Relaxed structures: Ta10Nb

Films of Ta10Nb with (001) faces were cut to different thicknesses. Each has the bulk's composition, and bare surfaces. Indices refer to the conventional cell of the ordered crystal (C2/m). On the cubic axes of the simpler crystal in which Nb and Ta aren't told apart, (001) is of the type {510}. The in-plane lattice was held at the bulk's, and all atoms relaxed.

Ta10Nb (C2/m), relaxed in PBEsol:
{"group": "C2/m", "cell": {"a": 16.649, "b": 3.287, "c": 7.354, "beta": 105.18}, "sites": [["Nb", "2a", 0, 0, 0], ["Ta", "4i", 0.0452, 0.5, 0.729], ["Ta", "4i", 0.0911, 0, 0.4577], ["Ta", "4i", 0.1356, 0.5, 0.1814], ["Ta", "4i", 0.1823, 0, 0.9084], ["Ta", "4i", 0.228, 0.5, 0.6368]]}

The (001) surface of Ta10Nb (C2/m), 7.1 Å film, relaxed in r2SCAN:
11
Lattice="3.3122 0 0 -1.6561 8.3889 0 0 0 19.4973" pbc="T T F"
Ta 1.656 5.72 6.724
Ta 1.656 2.604 7.326
Ta 0 7.682 7.717
Ta 0 4.528 8.5
Ta 0 1.284 9.082
Nb 1.656 6.452 9.749
Ta 1.656 3.23 10.415
Ta 0 8.376 10.997
Ta 0 5.221 11.781
Ta 0 1.91 12.172
Ta 1.656 7.183 12.774

The (001) surface of Ta10Nb (C2/m), 7.1 Å film, relaxed in PBEsol:
11
Lattice="3.2866 0 0 -1.6433 8.3247 0 0 0 19.4973" pbc="T T F"
Ta 1.643 5.673 6.737
Ta 1.643 2.576 7.334
Ta 0 7.619 7.733
Ta 0 4.489 8.508
Ta 0 1.274 9.085
Nb 1.643 6.402 9.749
Ta 1.643 3.206 10.412
Ta 0 8.316 10.99
Ta 0 5.186 11.765
Ta 0 1.904 12.164
Ta 1.643 7.131 12.76

The (001) surface of Ta10Nb (C2/m), 14.2 Å film, relaxed in r2SCAN:
22
Lattice="3.3122 0 0 -1.6561 8.3889 0 0 0 26.5946" pbc="T T F"
Ta 1.656 5.686 6.682
Ta 1.656 2.552 7.333
Ta 0 7.653 7.735
Ta 0 4.509 8.459
Ta 0 1.24 9.029
Nb 1.656 6.427 9.695
Ta 1.656 3.17 10.349
Ta 0 8.364 11.008
Ta 0 5.15 11.699
Ta 0 1.917 12.332
Ta 1.656 7.103 12.98
Ta 1.656 3.863 13.615
Ta 1.656 0.661 14.262
Ta 0 5.816 14.896
Ta 0 2.602 15.587
Ta 1.656 7.796 16.246
Nb 1.656 4.539 16.899
Ta 1.656 1.337 17.566
Ta 0 6.457 18.135
Ta 0 3.313 18.859
Ta 0 0.025 19.262
Ta 1.656 5.28 19.913

The (001) surface of Ta10Nb (C2/m), 14.2 Å film, relaxed in PBEsol:
22
Lattice="3.2866 0 0 -1.6433 8.3247 0 0 0 26.5946" pbc="T T F"
Ta 1.643 5.632 6.718
Ta 1.643 2.52 7.363
Ta 0 7.586 7.768
Ta 0 4.464 8.494
Ta 0 1.22 9.059
Nb 1.643 6.369 9.718
Ta 1.643 3.142 10.37
Ta 0 8.295 11.027
Ta 0 5.112 11.707
Ta 0 1.901 12.341
Ta 1.643 7.044 12.983
Ta 1.643 3.838 13.611
Ta 1.643 0.657 14.253
Ta 0 5.77 14.887
Ta 0 2.587 15.568
Ta 1.643 7.74 16.225
Nb 1.643 4.513 16.876
Ta 1.643 1.338 17.536
Ta 0 6.418 18.101
Ta 0 3.297 18.826
Ta 0 0.038 19.232
Ta 1.643 5.25 19.876

The (001) surface of Ta10Nb (C2/m), 21.3 Å film, relaxed in r2SCAN:
33
Lattice="3.3122 0 0 -1.6561 8.3889 0 0 0 33.6919" pbc="T T F"
Ta 1.656 5.688 6.663
Ta 1.656 2.543 7.309
Ta 0 7.649 7.721
Ta 0 4.505 8.434
Ta 0 1.239 9.011
Nb 1.656 6.422 9.684
Ta 1.656 3.173 10.333
Ta 0 8.365 10.985
Ta 0 5.149 11.674
Ta 0 1.906 12.312
Ta 1.656 7.094 12.958
Ta 1.656 3.867 13.576
Ta 1.656 0.648 14.247
Ta 0 5.792 14.913
Ta 0 2.589 15.555
Ta 1.656 7.76 16.188
Nb 1.656 4.514 16.846
Ta 1.656 1.268 17.503
Ta 0 6.439 18.137
Ta 0 3.236 18.779
Ta 1.656 8.38 19.445
Ta 1.656 5.162 20.116
Ta 1.656 1.935 20.734
Ta 0 7.122 21.38
Ta 0 3.88 22.018
Ta 0 0.664 22.707
Ta 1.656 5.856 23.359
Nb 1.656 2.607 24.008
Ta 0 7.79 24.681
Ta 0 4.524 25.258
Ta 0 1.379 25.97
Ta 1.656 6.486 26.383
Ta 1.656 3.341 27.029

The (001) surface of Ta10Nb (C2/m), 21.3 Å film, relaxed in PBEsol:
33
Lattice="3.2866 0 0 -1.6433 8.3247 0 0 0 33.6919" pbc="T T F"
Ta 1.643 5.641 6.728
Ta 1.643 2.522 7.364
Ta 0 7.591 7.778
Ta 0 4.467 8.497
Ta 0 1.225 9.066
Nb 1.643 6.373 9.731
Ta 1.643 3.151 10.377
Ta 0 8.299 11.03
Ta 0 5.116 11.709
Ta 0 1.895 12.339
Ta 1.643 7.039 12.983
Ta 1.643 3.839 13.597
Ta 1.643 0.646 14.263
Ta 0 5.752 14.923
Ta 0 2.572 15.56
Ta 1.643 7.701 16.199
Nb 1.643 4.48 16.846
Ta 1.643 1.258 17.492
Ta 0 6.388 18.132
Ta 0 3.208 18.768
Ta 1.643 8.313 19.429
Ta 1.643 5.12 20.095
Ta 1.643 1.921 20.709
Ta 0 7.065 21.353
Ta 0 3.844 21.983
Ta 0 0.661 22.662
Ta 1.643 5.808 23.315
Nb 1.643 2.587 23.961
Ta 0 7.734 24.626
Ta 0 4.493 25.195
Ta 0 1.368 25.914
Ta 1.643 6.438 26.328
Ta 1.643 3.318 26.964
